Relaxed surfaces of Ni (P63/mmc)

Miller indices refer to the conventional cell with roughly a = 2.5 Å, c = 4.0 Å. A slab's termination, or an adsorbate's site, needn't be the most stable one. Unless it was free, the lattice is the bulk crystal's, which may come from another functional.

A (0001) slab (Ni8, net moment 5.8 μB), relaxed in r2SCAN:
8
Lattice="2.4465 0 0 -1.2232 2.1187 0 0 0 28.2272" pbc="T T F"
Ni 1.223 0.706 7.025
Ni 0 1.412 9.026
Ni 1.223 0.706 11.062
Ni 0 1.412 13.096
Ni 1.223 0.706 15.131
Ni 0 1.412 17.165
Ni 1.223 0.706 19.201
Ni 0 1.412 21.202

A (10-10) slab (Ni14, net moment 10.4 μB), relaxed in r2SCAN:
14
Lattice="2.4465 0 0 0 4.0706 0 0 0 27.3984" pbc="T T F"
Ni 1.223 3.053 7.079
Ni 0 1.018 7.676
Ni 0 3.053 9.117
Ni 1.223 1.018 9.816
Ni 1.223 3.053 11.231
Ni 0 1.018 11.926
Ni 0 3.053 13.354
Ni 1.223 1.018 14.044
Ni 1.223 3.053 15.473
Ni 0 1.018 16.167
Ni 0 3.053 17.583
Ni 1.223 1.018 18.282
Ni 1.223 3.053 19.723
Ni 0 1.018 20.32

A (10-11) slab (Ni14, net moment 10.4 μB), relaxed in r2SCAN:
14
Lattice="2.4465 0 0 1.2232 4.589 0 0 0 25.5695" pbc="T T F"
Ni 2.446 2.1 7.042
Ni 1.223 4.185 7.322
Ni 1.223 1.092 8.867
Ni 2.446 3.231 9.183
Ni 2.446 0.114 10.75
Ni 1.223 2.243 11.055
Ni 2.446 3.71 12.629
Ni 2.446 1.253 12.94
Ni 1.223 2.721 14.514
Ni 1.223 0.261 14.819
Ni 2.446 1.732 16.386
Ni 1.223 3.871 16.702
Ni 1.223 0.778 18.248
Ni 2.446 2.863 18.527

A (20-21) slab (Ni20, net moment 15.1 μB), relaxed in r2SCAN:
20
Lattice="2.4465 0 0 1.2232 8.4124 0 0 0 23.3777" pbc="T T F"
Ni 1.223 0.798 7.106
Ni 1.223 7.126 7.235
Ni 1.223 4.769 8.007
Ni 2.446 2.65 8.134
Ni 2.446 0.295 9.091
Ni 2.446 6.524 9.227
Ni 2.446 4.22 10.046
Ni 1.223 2.09 10.207
Ni 2.446 8.142 11.114
Ni 1.223 6.003 11.276
Ni 1.223 3.681 12.102
Ni 2.446 1.542 12.264
Ni 1.223 7.594 13.171
Ni 2.446 5.463 13.332
Ni 2.446 3.16 14.15
Ni 1.223 0.977 14.287
Ni 2.446 7.034 15.244
Ni 1.223 4.915 15.371
Ni 1.223 2.558 16.142
Ni 2.446 0.473 16.271
